Relaxed point defects in MgZn3Te4 (I-42m)

Each is one defect in a periodic cell, named by the atoms that it adds and removes. Nearby atoms may have rearranged, and its site needn't be the most stable one. Unless it was free, the lattice is the bulk crystal's, which may come from another functional.

One interstitial H atom (HMg4Te16Zn12, net moment 1 μB), relaxed in r2SCAN with the lattice free:
33
Lattice="6.212 6.2183 0.0041 6.2597 -6.266 0.0666 18.6371 -0.0092 -12.353" pbc="T T T"
Te 22.941 4.922 -11.173
Te 20.337 1.539 -10.754
Te 23.342 -1.711 -10.743
Te 26.466 1.608 -10.736
H 17.723 -2.381 -9.777
Zn 15.464 0.054 -9.304
Zn 18.688 3.047 -9.291
Zn 21.862 -0.102 -9.235
Zn 18.822 -3.282 -8.975
Te 13.992 -1.576 -7.791
Te 17.205 1.411 -7.796
Te 17.239 -4.912 -7.627
Te 20.315 -1.571 -7.638
Mg 15.591 -3.206 -6.182
Zn 18.718 -0.063 -6.161
Zn 12.496 -0.141 -6.128
Mg 15.638 3.023 -6.147
Te 17.185 -1.563 -4.613
Te 13.98 1.422 -4.582
Te 13.997 -4.799 -4.542
Te 11.006 -1.605 -4.514
Zn 12.411 3.084 -3.189
Zn 9.349 -0.059 -3.101
Zn 15.6 -0.078 -3.07
Zn 12.511 -3.202 -3.014
Te 7.789 -1.671 -1.655
Te 4.623 1.559 -1.605
Te 10.849 1.599 -1.639
Te 7.876 4.572 -1.6
Zn 9.274 -3.205 -0.075
Mg 12.554 0.049 -0.068
Mg 6.255 -0.035 0.013
Zn 9.374 3.072 0.014
